Relaxed structures: Fd-3m Si(111) on Cm ScAl3N4(010) [wurtzite (11-20)]

9 cells of Si(111) on 2 of ScAl3N4(010), with [1-10] along [001]; the film is strained by +1.3% and −2.9% in the plane and +0.5% along its normal. The learned potential PET-MAD placed the film on the substrate, for up to three pairs of terminations. DFT then relaxed up to 6 Å on each side of the interface, with the rest of the substrate held and the rest of the film rigid, and the same atoms of each slab alone.

The strained slab of Fd-3m Si(111) alone (H9Si144), relaxed in r2SCAN+rVV10:
153
Lattice="-11.1839 0 0 -5.5923 -10.1111 0 0 0 38.4" pbc="T T F"
Si -12.465 -8.486 7.14
Si -8.737 -8.486 7.149
Si -5.009 -8.486 7.148
Si -10.601 -5.116 7.146
Si -6.873 -5.117 7.139
Si -3.145 -5.116 7.15
Si -8.737 -1.746 7.15
Si -5.009 -1.746 7.149
Si -1.281 -1.746 7.141
Si -14.326 -7.332 7.773
Si -10.6 -7.331 7.772
Si -6.871 -7.33 7.773
Si -12.462 -3.96 7.772
Si -8.734 -3.962 7.772
Si -5.009 -3.962 7.772
Si -10.6 -0.591 7.772
Si -6.87 -0.589 7.772
Si -3.142 -0.591 7.772
Si -14.319 -7.284 10.147
Si -10.592 -7.284 10.146
Si -6.864 -7.284 10.147
Si -12.456 -3.914 10.146
Si -8.729 -3.914 10.146
Si -5 -3.914 10.146
Si -10.592 -0.544 10.146
Si -6.864 -0.543 10.146
Si -3.136 -0.544 10.146
Si -14.319 -9.502 10.931
Si -10.591 -9.501 10.931
Si -6.863 -9.502 10.931
Si -12.454 -6.131 10.931
Si -8.727 -6.131 10.931
Si -4.999 -6.131 10.931
Si -10.591 -2.761 10.931
Si -6.863 -2.761 10.931
Si -3.134 -2.761 10.931
Si -14.326 -9.505 13.292
Si -10.598 -9.505 13.292
Si -6.87 -9.505 13.292
Si -12.462 -6.135 13.292
Si -8.734 -6.135 13.292
Si -5.006 -6.135 13.292
Si -10.598 -2.765 13.292
Si -6.87 -2.765 13.292
Si -3.142 -2.765 13.292
Si -12.461 -8.357 14.091
Si -8.733 -8.357 14.091
Si -5.005 -8.357 14.091
Si -10.597 -4.987 14.091
Si -6.869 -4.987 14.091
Si -3.141 -4.987 14.091
Si -8.733 -1.616 14.091
Si -5.005 -1.616 14.091
Si -1.277 -1.616 14.091
Si -12.462 -8.382 16.443
Si -8.734 -8.382 16.443
Si -5.006 -8.382 16.443
Si -10.598 -5.011 16.443
Si -6.87 -5.011 16.443
Si -3.142 -5.011 16.443
Si -8.734 -1.641 16.443
Si -5.006 -1.641 16.443
Si -1.278 -1.641 16.443
Si -14.325 -7.234 17.242
Si -10.597 -7.234 17.242
Si -6.869 -7.234 17.242
Si -12.461 -3.863 17.242
Si -8.733 -3.863 17.242
Si -5.005 -3.863 17.242
Si -10.597 -0.493 17.242
Si -6.869 -0.493 17.242
Si -3.141 -0.493 17.242
Si -14.326 -7.258 19.594
Si -10.598 -7.258 19.594
Si -6.87 -7.258 19.594
Si -12.462 -3.888 19.594
Si -8.734 -3.888 19.594
Si -5.006 -3.888 19.594
Si -10.598 -0.517 19.594
Si -6.87 -0.517 19.594
Si -3.142 -0.517 19.594
Si -14.325 -9.481 20.393
Si -10.598 -9.481 20.393
Si -6.87 -9.481 20.393
Si -12.461 -6.11 20.393
Si -8.733 -6.11 20.393
Si -5.005 -6.11 20.393
Si -10.597 -2.74 20.393
Si -6.869 -2.74 20.393
Si -3.141 -2.74 20.393
Si -14.326 -9.505 22.745
Si -10.598 -9.505 22.745
Si -6.87 -9.505 22.745
Si -12.462 -6.135 22.745
Si -8.734 -6.135 22.745
Si -5.006 -6.135 22.745
Si -10.598 -2.765 22.745
Si -6.87 -2.765 22.745
Si -3.142 -2.765 22.745
Si -12.461 -8.357 23.544
Si -8.733 -8.357 23.544
Si -5.005 -8.357 23.544
Si -10.597 -4.987 23.544
Si -6.869 -4.987 23.544
Si -3.141 -4.987 23.544
Si -8.733 -1.616 23.544
Si -5.005 -1.616 23.544
Si -1.277 -1.616 23.544
Si -12.462 -8.344 25.888
Si -8.734 -8.344 25.888
Si -5.006 -8.344 25.888
Si -10.598 -4.973 25.888
Si -6.87 -4.973 25.888
Si -3.142 -4.973 25.888
Si -8.734 -1.603 25.888
Si -5.006 -1.603 25.888
Si -1.278 -1.603 25.888
Si -14.325 -7.19 26.683
Si -10.597 -7.19 26.683
Si -6.869 -7.19 26.683
Si -12.461 -3.82 26.683
Si -8.733 -3.82 26.683
Si -5.005 -3.82 26.683
Si -10.597 -0.45 26.683
Si -6.869 -0.45 26.683
Si -3.141 -0.45 26.683
Si -14.334 -7.187 29.031
Si -10.606 -7.187 29.031
Si -6.878 -7.187 29.031
Si -12.47 -3.816 29.031
Si -8.742 -3.816 29.031
Si -5.014 -3.816 29.031
Si -10.606 -0.446 29.031
Si -6.878 -0.446 29.031
Si -3.15 -0.446 29.031
Si -14.333 -9.403 29.798
Si -10.605 -9.403 29.798
Si -6.877 -9.403 29.798
Si -12.469 -6.033 29.798
Si -8.741 -6.033 29.798
Si -5.013 -6.033 29.798
Si -10.605 -2.663 29.798
Si -6.877 -2.663 29.798
Si -3.149 -2.663 29.798
H -14.334 -9.393 31.292
H -10.606 -9.393 31.292
H -6.878 -9.393 31.292
H -12.47 -6.023 31.292
H -8.742 -6.023 31.292
H -5.014 -6.023 31.292
H -10.606 -2.652 31.292
H -6.878 -2.652 31.292
H -3.15 -2.652 31.292
